Relaxed structures from a DFT study of Ga on Ge's site at the 30° Shockley partial in Ge (Fd-3m)

They can include metastable forms and reference structures, such as a clean host or a free molecule. Learned potentials proposed many of the starting structures, and made any amorphous part.

The defect in the dipole's cell (GaGe575), relaxed in r2SCAN:
576
Lattice="21.4749 -19.7064 0.976 20.3655 19.7064 -0.8394 0 0 16.0607" pbc="T T T"
Ge 12.513 9.425 -0.337
Ge 28.773 10.253 -0.281
Ge 17.225 6.145 -0.163
Ge 26.497 6.96 -0.19
Ge 19.524 9.419 -0.151
Ge 26.473 9.411 -0.2
Ge 14.853 10.237 -0.216
Ge 14.875 12.707 -0.193
Ge 21.945 2.86 -0.054
Ge 17.28 3.686 -0.094
Ge 24.249 3.684 -0.081
Ge 24.19 6.139 -0.138
Ge 19.547 6.959 -0.135
Ge 21.845 10.234 -0.147
Ge 21.851 12.694 -0.116
Ge 17.213 13.523 -0.127
Ge 24.167 13.513 -0.145
Ge 24.204 15.972 -0.076
Ge 17.272 15.988 -0.046
Ge 19.614 16.81 -0.024
Ge 19.747 -0.416 0.086
Ge 15.2 0.405 0.073
Ge 22.047 0.403 0.063
Ge 12.935 -0.429 0.153
Ge 12.97 -2.9 0.286
Ge 26.894 -2.865 0.267
Ge 29.324 -6.959 0.424
Ge 10.748 -6.302 0.459
Ge 31.651 -6.1 0.526
Ge 10.74 -3.895 0.458
Ge 31.678 -3.612 0.465
Ge 8.41 -7.022 0.583
Ge 6.141 -2.894 0.701
Ge 34.024 -2.81 0.843
Ge 6.205 -0.409 0.878
Ge 3.948 0.429 0.977
Ge 41.286 -0.423 1.112
Ge 38.996 0.41 1.177
Ge 4.233 2.887 1.205
Ga 34.251 -0.401 1.338
Ge 6.601 3.688 1.282
Ge 6.649 6.155 1.369
Ge 34.566 3.747 1.498
Ge 34.586 6.189 1.541
Ge 8.997 6.94 1.581
Ge 11.346 10.272 1.641
Ge 32.256 2.97 1.732
Ge 13.712 6.138 1.746
Ge 29.962 7.008 1.673
Ge 29.944 9.447 1.694
Ge 9.6 -0.652 1.794
Ge 11.435 2.811 1.754
Ge 13.755 3.672 1.832
Ge 27.671 6.151 1.804
Ge 16.041 6.959 1.827
Ge 16.028 9.424 1.805
Ge 25.315 10.226 1.817
Ge 25.313 12.677 1.843
Ge 18.46 2.863 1.938
Ge 25.423 2.864 1.926
Ge 20.773 3.68 1.942
Ge 27.718 3.696 1.861
Ge 20.714 6.138 1.882
Ge 23.028 6.954 1.871
Ge 23.002 9.41 1.857
Ge 18.356 10.24 1.853
Ge 18.371 12.703 1.883
Ge 20.698 13.519 1.9
Ge 30.09 -0.377 2.037
Ge 25.557 0.407 2.019
Ge 20.75 15.979 1.976
Ge 23.073 16.807 1.956
Ge 16.288 -0.419 2.134
Ge 23.256 -0.418 2.059
Ge 11.75 0.384 2.134
Ge 18.588 0.407 2.091
Ge 18.762 -16.82 2.197
Ge 21.082 -15.989 2.174
Ge 21.071 -3.69 2.208
Ge 16.423 -2.876 2.225
Ge 23.384 -2.873 2.212
Ge 21.14 -13.528 2.251
Ge 16.524 -12.692 2.308
Ge 23.465 -12.71 2.265
Ge 16.526 -10.241 2.334
Ge 23.482 -10.247 2.297
Ge 18.837 -9.422 2.293
Ge 25.811 -9.433 2.344
Ge 18.814 -6.966 2.279
Ge 25.8 -6.969 2.323
Ge 14.173 -6.166 2.346
Ge 21.128 -6.148 2.268
Ge 14.129 -3.711 2.291
Ge 28.092 -3.68 2.318
Ge 28.128 -6.147 2.403
Ge 9.582 -3.009 2.433
Ge 30.408 -2.811 2.387
Ge 32.257 0.609 2.358
Ge 30.493 -10.28 2.511
Ge 11.897 -9.462 2.456
Ge 11.882 -7.023 2.479
Ge 32.842 -6.949 2.568
Ge 7.255 -6.217 2.61
Ge 7.276 -3.778 2.655
Ge 35.191 -6.158 2.781
Ge 35.219 -3.69 2.833
Ge 7.579 0.376 2.803
Ge 37.59 -2.884 2.941
Ge 2.831 -0.426 2.977
Ge 0.546 0.415 3.038
Ge 37.878 -0.424 3.188
Ge 35.617 0.405 3.245
Ge 7.801 2.824 3.272
Ge 35.706 2.875 3.462
Ge 10.176 6.081 3.625
Ge 33.433 7.007 3.566
Ge 10.173 3.584 3.687
Ge 31.106 3.884 3.694
Ge 31.094 6.29 3.696
Ge 12.511 6.939 3.726
Ge 12.514 9.424 3.678
Ge 28.79 10.236 3.733
Ge 26.509 6.965 3.82
Ge 26.479 9.417 3.814
Ge 14.851 10.241 3.801
Ge 14.87 12.713 3.825
Ge 14.95 2.855 3.884
Ge 28.876 2.886 3.868
Ge 17.273 3.679 3.923
Ge 24.257 3.681 3.931
Ge 17.218 6.14 3.853
Ge 24.202 6.138 3.875
Ge 19.541 6.957 3.88
Ge 19.523 9.418 3.863
Ge 21.845 10.235 3.867
Ge 21.858 12.696 3.895
Ge 17.209 13.523 3.894
Ge 24.177 13.514 3.868
Ge 24.225 15.974 3.934
Ge 28.895 0.415 4.01
Ge 21.953 2.862 3.959
Ge 17.258 15.987 3.973
Ge 19.599 16.808 3.997
Ge 19.797 -0.414 4.088
Ge 26.634 -0.417 4.087
Ge 15.076 0.402 4.122
Ge 22.096 0.406 4.065
Ge 22.219 -16.818 4.175
Ge 17.633 -15.978 4.228
Ge 24.558 -15.988 4.196
Ge 17.596 -3.695 4.232
Ge 24.562 -3.697 4.245
Ge 19.899 -2.871 4.204
Ge 12.768 -0.454 4.232
Ge 17.675 -13.523 4.297
Ge 24.621 -13.526 4.277
Ge 19.988 -12.701 4.267
Ge 26.96 -12.715 4.342
Ge 19.996 -10.243 4.298
Ge 22.315 -9.427 4.301
Ge 15.346 -6.973 4.342
Ge 22.294 -6.968 4.285
Ge 17.652 -6.151 4.288
Ge 24.616 -6.155 4.313
Ge 12.972 -2.903 4.308
Ge 26.877 -2.866 4.284
Ge 13.069 -10.268 4.432
Ge 26.988 -10.244 4.366
Ge 15.368 -9.424 4.35
Ge 29.337 -6.946 4.437
Ge 29.326 -9.43 4.488
Ge 10.7 -6.173 4.484
Ge 31.674 -6.087 4.533
Ge 10.683 -3.71 4.49
Ge 31.689 -3.591 4.465
Ge 8.406 -7.023 4.6
Ge 6.184 -2.925 4.707
Ge 6.401 -0.458 4.823
Ge 34.081 -2.841 4.855
Ge 4.099 0.408 4.941
Ge 32.308 0.637 4.913
Ge 34.459 -0.406 5.243
Ge 41.233 -0.426 5.175
Ge 38.948 0.413 5.247
Ge 4.255 2.877 5.208
Ge 6.616 3.679 5.277
Ge 6.658 6.15 5.373
Ge 34.588 3.779 5.477
Ge 32.294 2.984 5.602
Ge 34.592 6.213 5.553
Ge 9.003 6.94 5.59
Ge 29.956 7.017 5.741
Ge 29.943 9.454 5.739
Ge 11.345 10.275 5.655
Ge 11.404 2.793 5.784
Ge 13.701 6.125 5.766
Ge 27.663 6.156 5.827
Ge 16.034 6.95 5.844
Ge 16.026 9.416 5.818
Ge 25.313 10.222 5.833
Ge 30.27 -0.363 5.932
Ge 18.465 2.863 5.949
Ge 13.738 3.653 5.853
Ge 27.709 3.702 5.869
Ge 20.716 6.139 5.894
Ge 23.03 6.953 5.881
Ge 23.001 9.409 5.87
Ge 18.356 10.233 5.867
Ge 18.376 12.697 5.895
Ge 25.307 12.673 5.864
Ge 20.704 13.516 5.911
Ge 25.416 2.866 5.951
Ge 20.776 3.681 5.954
Ge 20.758 15.977 5.983
Ge 23.084 16.808 5.961
Ge 16.326 -0.42 6.099
Ge 23.222 -0.419 6.111
Ge 18.617 0.408 6.073
Ge 25.51 0.409 6.088
Ge 18.754 -16.819 6.221
Ge 21.077 -15.985 6.197
Ge 21.067 -3.691 6.226
Ge 16.427 -2.877 6.231
Ge 23.378 -2.874 6.231
Ge 21.135 -13.525 6.269
Ge 16.532 -12.684 6.317
Ge 23.461 -12.703 6.284
Ge 16.528 -10.234 6.349
Ge 23.483 -10.241 6.313
Ge 18.838 -9.419 6.31
Ge 18.812 -6.964 6.3
Ge 25.808 -6.96 6.336
Ge 21.125 -6.149 6.286
Ge 14.135 -3.713 6.312
Ge 28.106 -3.662 6.327
Ge 11.575 0.357 6.256
Ge 11.898 -9.465 6.443
Ge 25.814 -9.426 6.361
Ge 11.886 -7.027 6.442
Ge 14.179 -6.168 6.354
Ge 28.14 -6.134 6.413
Ge 30.438 -2.801 6.393
Ge 30.495 -10.28 6.524
Ge 32.836 -6.944 6.587
Ge 7.247 -6.223 6.632
Ge 9.548 -2.998 6.582
Ge 7.253 -3.786 6.703
Ge 35.182 -6.153 6.802
Ge 35.218 -3.68 6.889
Ge 2.904 -0.425 6.935
Ge 7.392 0.414 6.926
Ge 37.58 -2.882 6.968
Ge 0.619 0.416 7.01
Ge 37.738 -0.412 7.238
Ge 9.53 -0.646 7.257
Ge 7.764 2.847 7.305
Ge 35.43 0.446 7.352
Ge 35.653 2.913 7.475
Ge 10.167 6.086 7.644
Ge 33.433 7.013 7.582
Ge 10.154 3.592 7.708
Ge 31.162 3.699 7.691
Ge 31.14 6.162 7.7
Ge 12.505 6.941 7.742
Ge 12.513 9.425 7.691
Ge 26.496 6.96 7.84
Ge 26.473 9.411 7.831
Ge 14.853 10.238 7.812
Ge 28.772 10.254 7.75
Ge 14.877 12.709 7.834
Ge 14.965 2.854 7.896
Ge 28.873 2.891 7.874
Ge 17.281 3.685 7.936
Ge 24.248 3.684 7.95
Ge 17.225 6.144 7.866
Ge 24.19 6.139 7.893
Ge 19.547 6.959 7.894
Ge 19.525 9.419 7.879
Ge 21.845 10.233 7.882
Ge 21.851 12.693 7.914
Ge 17.217 13.519 7.902
Ge 24.167 13.512 7.885
Ge 29.074 0.443 7.953
Ge 21.944 2.861 7.977
Ge 17.276 15.982 7.982
Ge 24.203 15.971 7.954
Ge 19.617 16.808 8.005
Ge 19.746 -0.416 8.118
Ge 26.766 -0.411 8.063
Ge 15.2 0.405 8.103
Ge 22.044 0.404 8.096
Ge 22.235 -16.817 8.183
Ge 17.612 -15.986 8.247
Ge 24.572 -15.989 8.2
Ge 17.587 -3.692 8.249
Ge 19.89 -2.872 8.221
Ge 12.935 -0.429 8.184
Ge 17.661 -13.525 8.314
Ge 24.628 -13.528 8.285
Ge 19.98 -12.706 8.285
Ge 19.995 -10.245 8.314
Ge 22.315 -9.426 8.317
Ge 22.3 -6.966 8.3
Ge 24.623 -6.15 8.327
Ge 17.641 -6.149 8.305
Ge 24.569 -3.689 8.257
Ge 12.97 -2.9 8.316
Ge 26.892 -2.865 8.296
Ge 26.968 -12.722 8.351
Ge 13.051 -10.246 8.449
Ge 26.989 -10.25 8.379
Ge 15.362 -9.428 8.367
Ge 15.334 -6.977 8.36
Ge 29.326 -9.432 8.502
Ge 29.33 -6.947 8.454
Ge 10.747 -6.302 8.489
Ge 10.74 -3.895 8.489
Ge 31.666 -3.591 8.492
Ge 8.409 -7.021 8.614
Ge 31.664 -6.088 8.555
Ge 6.14 -2.895 8.731
Ge 34.04 -2.832 8.902
Ge 6.206 -0.41 8.908
Ge 3.95 0.428 9.007
Ge 41.295 -0.425 9.139
Ge 39.009 0.414 9.202
Ge 4.233 2.887 9.236
Ge 6.602 3.688 9.312
Ge 34.263 -0.384 9.373
Ge 6.649 6.155 9.4
Ge 34.565 3.766 9.528
Ge 34.584 6.206 9.572
Ge 8.997 6.941 9.611
Ge 29.961 7.01 9.704
Ge 29.944 9.449 9.726
Ge 11.347 10.271 9.67
Ge 9.6 -0.653 9.824
Ge 11.435 2.811 9.784
Ge 32.26 2.996 9.751
Ge 13.711 6.138 9.776
Ge 27.669 6.153 9.836
Ge 16.029 9.421 9.833
Ge 25.314 10.227 9.848
Ge 13.755 3.672 9.862
Ge 27.716 3.698 9.892
Ge 20.713 6.139 9.913
Ge 16.041 6.957 9.856
Ge 23.027 6.955 9.901
Ge 23.002 9.411 9.888
Ge 18.357 10.238 9.883
Ge 18.372 12.702 9.915
Ge 25.313 12.678 9.874
Ge 20.699 13.518 9.93
Ge 18.459 2.863 9.968
Ge 25.421 2.865 9.957
Ge 20.772 3.681 9.973
Ge 20.749 15.978 10.008
Ge 23.072 16.806 9.986
Ge 23.255 -0.417 10.092
Ge 30.094 -0.394 10.052
Ge 18.587 0.408 10.123
Ge 25.556 0.408 10.051
Ge 18.763 -16.818 10.227
Ge 21.084 -15.988 10.204
Ge 21.07 -3.69 10.238
Ge 23.383 -2.873 10.243
Ge 16.287 -0.419 10.165
Ge 11.75 0.384 10.164
Ge 21.139 -13.528 10.281
Ge 16.526 -12.689 10.338
Ge 23.465 -12.71 10.295
Ge 23.482 -10.247 10.327
Ge 18.837 -9.421 10.324
Ge 18.814 -6.965 10.31
Ge 21.127 -6.148 10.298
Ge 14.129 -3.71 10.322
Ge 28.086 -3.68 10.348
Ge 16.422 -2.875 10.255
Ge 16.526 -10.238 10.364
Ge 25.811 -9.433 10.374
Ge 25.8 -6.969 10.352
Ge 14.173 -6.165 10.377
Ge 28.129 -6.146 10.434
Ge 30.407 -2.822 10.428
Ge 32.245 0.64 10.393
Ge 30.493 -10.278 10.54
Ge 11.897 -9.459 10.487
Ge 11.882 -7.02 10.51
Ge 9.581 -3.009 10.463
Ge 32.842 -6.948 10.6
Ge 7.254 -6.217 10.641
Ge 7.276 -3.777 10.685
Ge 35.192 -6.164 10.808
Ge 7.579 0.375 10.833
Ge 35.235 -3.696 10.895
Ge 37.604 -2.895 10.975
Ge 2.833 -0.427 11.006
Ge 0.55 0.415 11.068
Ge 37.895 -0.436 11.203
Ge 35.635 0.395 11.295
Ge 7.801 2.823 11.302
Ge 35.697 2.881 11.483
Ge 33.432 7.011 11.6
Ge 10.172 3.584 11.717
Ge 31.106 3.88 11.729
Ge 10.176 6.081 11.655
Ge 31.095 6.287 11.724
Ge 12.513 9.423 11.709
Ge 12.51 6.939 11.756
Ge 26.479 9.418 11.845
Ge 14.852 10.235 11.828
Ge 28.79 10.237 11.765
Ge 14.95 2.856 11.915
Ge 28.875 2.887 11.898
Ge 17.217 6.141 11.883
Ge 24.201 6.139 11.906
Ge 19.54 6.957 11.911
Ge 26.508 6.966 11.852
Ge 19.523 9.418 11.894
Ge 21.844 10.235 11.898
Ge 14.872 12.705 11.854
Ge 21.857 12.696 11.927
Ge 17.209 13.519 11.925
Ge 24.176 13.514 11.898
Ge 28.915 0.415 12.038
Ge 21.952 2.862 11.99
Ge 17.273 3.68 11.954
Ge 24.256 3.682 11.963
Ge 17.259 15.982 12.015
Ge 24.224 15.975 11.965
Ge 19.599 16.807 12.029
Ge 19.796 -0.414 12.118
Ge 26.646 -0.415 12.112
Ge 22.094 0.406 12.096
Ge 22.219 -16.818 12.205
Ge 24.558 -15.988 12.226
Ge 19.898 -2.871 12.235
Ge 15.074 0.402 12.152
Ge 17.633 -15.984 12.259
Ge 17.671 -13.526 12.327
Ge 24.621 -13.526 12.307
Ge 19.986 -12.704 12.298
Ge 19.995 -10.244 12.328
Ge 22.314 -9.428 12.331
Ge 22.294 -6.968 12.315
Ge 17.652 -6.15 12.318
Ge 24.616 -6.155 12.343
Ge 17.595 -3.695 12.263
Ge 24.562 -3.696 12.274
Ge 12.971 -2.902 12.339
Ge 26.877 -2.865 12.317
Ge 12.767 -0.454 12.263
Ge 26.96 -12.715 12.372
Ge 26.987 -10.245 12.396
Ge 15.368 -9.423 12.381
Ge 15.346 -6.972 12.372
Ge 13.069 -10.264 12.463
Ge 29.326 -9.431 12.519
Ge 29.336 -6.947 12.469
Ge 10.7 -6.172 12.515
Ge 10.682 -3.709 12.521
Ge 31.691 -3.597 12.503
Ge 8.406 -7.021 12.631
Ge 31.674 -6.092 12.568
Ge 6.183 -2.924 12.738
Ge 34.083 -2.853 12.906
Ge 6.4 -0.457 12.854
Ge 4.097 0.407 12.972
Ge 32.328 0.627 12.962
Ge 41.231 -0.427 13.197
Ge 4.254 2.876 13.239
Ge 34.478 -0.421 13.287
Ge 38.947 0.41 13.278
Ge 6.615 3.679 13.307
Ge 6.657 6.149 13.404
Ge 34.593 3.771 13.516
Ge 32.297 2.981 13.638
Ge 34.592 6.208 13.581
Ge 9.002 6.938 13.62
Ge 11.344 10.271 13.686
Ge 11.403 2.794 13.814
Ge 13.7 6.126 13.797
Ge 29.958 7.013 13.772
Ge 16.025 9.417 13.85
Ge 29.944 9.451 13.768
Ge 13.737 3.654 13.883
Ge 27.71 3.701 13.902
Ge 20.716 6.139 13.924
Ge 27.664 6.156 13.858
Ge 16.033 6.951 13.874
Ge 23.029 6.954 13.912
Ge 23.001 9.409 13.901
Ge 18.356 10.234 13.898
Ge 25.313 10.223 13.863
Ge 18.375 12.697 13.928
Ge 25.307 12.674 13.895
Ge 20.702 13.517 13.942
Ge 30.277 -0.373 13.966
Ge 18.464 2.864 13.98
Ge 25.417 2.866 13.98
Ge 20.776 3.681 13.985
Ge 20.758 15.978 14.016
Ge 23.084 16.808 13.992
Ge 16.325 -0.42 14.129
Ge 23.227 -0.419 14.138
Ge 18.616 0.409 14.103
Ge 25.518 0.409 14.115
Ge 21.076 -15.986 14.227
Ge 18.753 -16.82 14.254
Ge 21.135 -13.526 14.3
Ge 16.532 -12.686 14.349
Ge 23.46 -12.704 14.314
Ge 23.483 -10.241 14.343
Ge 18.839 -9.42 14.341
Ge 18.813 -6.965 14.33
Ge 21.125 -6.149 14.317
Ge 14.135 -3.713 14.343
Ge 21.067 -3.691 14.256
Ge 16.427 -2.877 14.262
Ge 23.378 -2.874 14.261
Ge 11.575 0.358 14.287
Ge 16.528 -10.236 14.379
Ge 25.813 -9.427 14.391
Ge 25.808 -6.961 14.366
Ge 14.179 -6.168 14.385
Ge 28.139 -6.136 14.445
Ge 28.107 -3.663 14.358
Ge 30.442 -2.812 14.435
Ge 11.898 -9.465 14.475
Ge 11.886 -7.027 14.473
Ge 30.493 -10.282 14.555
Ge 32.835 -6.95 14.622
Ge 9.548 -2.998 14.612
Ge 7.247 -6.222 14.662
Ge 7.253 -3.785 14.734
Ge 35.184 -6.168 14.826
Ge 35.212 -3.707 14.938
Ge 37.57 -2.881 15.001
Ge 2.898 -0.424 14.966
Ge 0.61 0.415 15.04
Ge 7.392 0.414 14.957
Ge 9.529 -0.646 15.288
Ge 37.73 -0.406 15.258
Ge 7.764 2.847 15.336
Ge 35.429 0.429 15.41
Ge 35.666 2.892 15.502
Ge 33.437 7.006 15.615
Ge 10.154 3.592 15.739
Ge 31.168 3.692 15.734
Ge 10.167 6.086 15.675
Ge 31.144 6.155 15.73
Ge 12.505 6.941 15.773
Ge 14.965 2.854 15.926
Ge 28.876 2.89 15.904
Ge 29.08 0.442 15.991
Ge 26.771 -0.412 16.091
Ge 22.233 -16.819 16.213
Ge 24.57 -15.992 16.231
Ge 17.611 -15.982 16.279
Ge 17.665 -13.524 16.345
Ge 24.626 -13.53 16.315
Ge 19.982 -12.703 16.315
Ge 19.997 -10.243 16.344
Ge 22.317 -9.425 16.347
Ge 22.301 -6.965 16.33
Ge 17.641 -6.15 16.336
Ge 17.587 -3.693 16.28
Ge 24.571 -3.688 16.287
Ge 19.891 -2.873 16.252
Ge 26.965 -12.726 16.382
Ge 26.986 -10.255 16.409
Ge 15.362 -9.431 16.398
Ge 15.334 -6.978 16.39
Ge 24.624 -6.149 16.357
Ge 13.052 -10.251 16.479
Ge 29.32 -9.44 16.533
